Relaxed surfaces of AlTaW2 (P4/nmm)

Miller indices refer to the conventional cell with roughly a = 3.2 Å, c = 12.6 Å. A slab's termination, or an adsorbate's site, needn't be the most stable one. Unless it was free, the lattice is the bulk crystal's, which may come from another functional.

A (001) slab with H added as an adsorbate (8 Al, 1 H, 8 Ta and 16 W atoms), relaxed in r2SCAN with the first 20 atoms held:
33
Lattice="6.3836 0 0 0 6.3836 0 0 0 26.1121" pbc="T T F"
Al 2.394 2.394 6.384
Al 5.586 2.394 6.384
Al 2.394 5.586 6.384
Al 5.586 5.586 6.384
Ta 0.798 0.798 7.853
Ta 3.99 0.798 7.853
Ta 0.798 3.99 7.853
Ta 3.99 3.99 7.853
W 2.394 2.394 9.461
W 5.586 2.394 9.461
W 2.394 5.586 9.461
W 5.586 5.586 9.461
W 0.798 0.798 11.014
W 3.99 0.798 11.014
W 0.798 3.99 11.014
W 3.99 3.99 11.014
W 2.394 2.394 12.598
W 5.586 2.394 12.598
W 2.394 5.586 12.598
W 5.586 5.586 12.598
W 0.798 0.798 14.126
W 3.99 3.99 14.149
W 3.99 0.798 14.151
W 0.798 3.99 14.151
Ta 2.367 2.367 15.783
Ta 5.613 2.367 15.783
Ta 2.367 5.613 15.783
Ta 5.613 5.613 15.783
Al 3.99 3.99 17.203
Al 3.99 0.798 17.265
Al 0.798 3.99 17.265
Al 0.798 0.798 17.617
H 0.798 0.798 19.218

A (001) slab with H added as an adsorbate (8 Al, 1 H, 8 Ta and 16 W atoms), relaxed in r2SCAN with the first 20 atoms held:
33
Lattice="6.3836 0 0 0 6.3836 0 0 0 26.1121" pbc="T T F"
Al 2.394 2.394 6.384
Al 5.586 2.394 6.384
Al 2.394 5.586 6.384
Al 5.586 5.586 6.384
Ta 0.798 0.798 7.853
Ta 3.99 0.798 7.853
Ta 0.798 3.99 7.853
Ta 3.99 3.99 7.853
W 2.394 2.394 9.461
W 5.586 2.394 9.461
W 2.394 5.586 9.461
W 5.586 5.586 9.461
W 0.798 0.798 11.014
W 3.99 0.798 11.014
W 0.798 3.99 11.014
W 3.99 3.99 11.014
W 2.394 2.394 12.598
W 5.586 2.394 12.598
W 2.394 5.586 12.598
W 5.586 5.586 12.598
W 0.798 0.801 14.154
W 3.99 0.815 14.157
W 0.798 3.987 14.154
W 3.99 3.973 14.157
Ta 2.441 5.586 15.712
Ta 5.538 5.586 15.712
Ta 2.358 2.394 15.801
Ta 5.622 2.394 15.801
H 0.798 2.394 17.113
Al 0.798 0.575 17.213
Al 3.99 0.806 17.234
Al 3.99 3.981 17.234
Al 0.798 4.212 17.213

A (001) slab (8 Al, 8 Ta and 16 W atoms), relaxed in r2SCAN with the first 20 atoms held:
32
Lattice="6.3836 0 0 0 6.3836 0 0 0 26.1121" pbc="T T F"
Al 2.394 2.394 6.384
Al 5.586 2.394 6.384
Al 2.394 5.586 6.384
Al 5.586 5.586 6.384
Ta 0.798 0.798 7.853
Ta 3.99 0.798 7.853
Ta 0.798 3.99 7.853
Ta 3.99 3.99 7.853
W 2.394 2.394 9.461
W 5.586 2.394 9.461
W 2.394 5.586 9.461
W 5.586 5.586 9.461
W 0.798 0.798 11.014
W 3.99 0.798 11.014
W 0.798 3.99 11.014
W 3.99 3.99 11.014
W 2.394 2.394 12.598
W 5.586 2.394 12.598
W 2.394 5.586 12.598
W 5.586 5.586 12.598
W 0.798 0.798 14.149
W 3.99 0.798 14.151
W 0.798 3.99 14.151
W 3.99 3.99 14.152
Ta 2.393 2.393 15.763
Ta 5.587 2.393 15.763
Ta 2.393 5.587 15.763
Ta 5.587 5.587 15.763
Al 0.798 0.798 17.232
Al 3.99 0.798 17.232
Al 0.798 3.99 17.232
Al 3.99 3.99 17.231
